Relaxed structures: I41/a CaWO4(001) on Fd-3m C(100)

1 cell of CaWO4(001) on 4 of C(100), with [100] along [011]; the film is strained by −3.6% and −3.6% in the plane and +2.8% along its normal. The learned potential PET-MAD placed the film on the substrate, for up to three pairs of terminations. DFT then relaxed up to 6 Å on each side of the interface, with the rest of the substrate held and the rest of the film rigid, and the same atoms of each slab alone.

The interface (64 C, 7 Ca, 8 H, 28 O and 7 W atoms), relaxed in r2SCAN+rVV10:
114
Lattice="5.0329 0 0 0 5.0329 0 0 0 48" pbc="T T F"
H 2.271 1.26 6.509
H 4.787 1.26 6.509
H 2.271 3.776 6.509
H 4.787 3.776 6.509
H 1.155 1.256 7.274
H 3.671 1.256 7.274
H 1.155 3.772 7.274
H 3.671 3.772 7.274
C 0.148 1.259 7.526
C 2.665 1.259 7.526
C 0.148 3.776 7.526
C 2.665 3.776 7.526
C 2.511 0.001 8.361
C 5.028 0.001 8.361
C 2.511 2.517 8.361
C 5.028 2.517 8.361
C 1.256 0 9.26
C 3.773 0 9.26
C 1.256 2.517 9.26
C 3.773 2.517 9.26
C 1.259 1.258 10.143
C 3.775 1.258 10.143
C 1.259 3.775 10.143
C 3.775 3.775 10.143
C 0 1.258 11.031
C 2.516 1.258 11.031
C 0 3.774 11.031
C 2.516 3.774 11.031
C 0 0 11.917
C 2.517 0 11.917
C 0 2.517 11.917
C 2.517 2.517 11.917
C 1.258 0 12.807
C 3.775 0 12.807
C 1.258 2.517 12.807
C 3.775 2.517 12.807
C 1.258 1.258 13.697
C 3.775 1.258 13.697
C 1.258 3.775 13.697
C 3.775 3.775 13.697
C 0 1.258 14.586
C 2.517 1.258 14.586
C 0 3.775 14.586
C 2.517 3.775 14.586
C 0 0 15.476
C 2.517 0 15.476
C 0 2.517 15.476
C 2.517 2.517 15.476
C 1.258 0 16.366
C 3.775 0 16.366
C 1.258 2.517 16.366
C 3.775 2.517 16.366
C 1.251 1.254 17.253
C 3.782 1.256 17.251
C 1.249 3.78 17.255
C 3.782 3.776 17.256
C 2.519 1.255 18.092
C 2.515 3.775 18.102
C 5.03 1.26 18.194
C 5.032 3.782 18.198
C 2.506 2.507 18.935
C 2.525 0.006 18.962
C 0.002 0.006 19.135
C 5.024 2.52 19.114
C 1.336 2.529 19.93
C 3.667 2.514 19.905
C 1.349 5.019 19.934
C 3.701 0.009 19.979
C 1.714 1.263 20.715
C 3.268 3.745 20.72
C 3.374 1.302 20.804
C 1.659 3.765 20.773
O 1.069 1.192 22.018
O 3.779 3.607 22.053
W 4.603 2.013 22.719
Ca 1.964 4.441 23.195
O 3.754 0.867 23.75
O 0.223 3.16 23.97
O 1.215 0.72 25.003
O 2.757 3.213 25.016
Ca 4.508 4.469 25.887
W 1.967 1.973 26.009
O 3.257 1.136 26.92
O 0.696 2.79 26.966
O 0.759 0.28 27.826
O 3.183 3.633 27.829
Ca 4.486 1.957 28.831
W 1.969 4.473 28.829
O 2.802 0.661 29.825
O 1.123 3.267 29.834
O 0.284 0.659 30.725
O 3.639 3.269 30.718
Ca 1.968 1.957 31.722
W 4.485 4.473 31.725
O 3.273 0.28 32.727
O 0.669 3.634 32.724
O 0.666 1.117 33.615
O 3.275 2.796 33.612
W 4.486 1.957 34.615
Ca 1.969 4.473 34.617
O 3.639 0.75 35.62
O 0.286 3.178 35.611
O 1.142 0.717 36.538
O 2.784 3.208 36.542
W 1.969 1.957 37.514
Ca 4.484 4.474 37.548
O 3.196 1.126 38.501
O 0.743 2.787 38.501
O 0.698 0.303 39.472
O 3.241 3.61 39.471
Ca 4.484 1.956 40.391
W 1.968 4.471 40.407
O 2.832 0.606 41.405
O 1.107 3.297 41.404

The strained slab of I41/a CaWO4(001) alone (7 Ca, 28 O and 7 W atoms), relaxed in r2SCAN+rVV10:
42
Lattice="5.0329 0 0 0 5.0329 0 0 0 33.6" pbc="T T F"
O 0.59 0.98 7.147
O 3.308 2.7 7.147
Ca 1.95 4.358 8.148
W 4.466 1.841 8.161
O 3.589 0.572 9.093
O 0.311 3.111 9.09
O 1.105 0.619 10.024
O 2.795 3.063 10.025
W 1.952 1.839 11.013
Ca 4.469 4.355 10.998
O 3.192 1.014 11.993
O 0.715 2.663 11.997
O 0.741 0.161 12.903
O 3.165 3.515 12.906
Ca 4.468 1.839 13.908
W 1.952 4.355 13.907
O 2.785 0.543 14.903
O 1.105 3.148 14.912
O 0.267 0.541 15.803
O 3.621 3.15 15.796
Ca 1.951 1.839 16.8
W 4.468 4.354 16.802
O 3.255 0.161 17.804
O 0.651 3.516 17.801
O 0.649 0.998 18.692
O 3.257 2.678 18.69
W 4.468 1.839 19.693
Ca 1.952 4.355 19.694
O 3.622 0.632 20.698
O 0.268 3.059 20.689
O 1.125 0.598 21.616
O 2.766 3.09 21.62
W 1.951 1.839 22.592
Ca 4.467 4.355 22.626
O 3.178 1.008 23.578
O 0.725 2.669 23.578
O 0.68 0.184 24.549
O 3.223 3.492 24.548
Ca 4.467 1.837 25.469
W 1.95 4.353 25.484
O 2.814 0.488 26.483
O 1.09 3.179 26.481
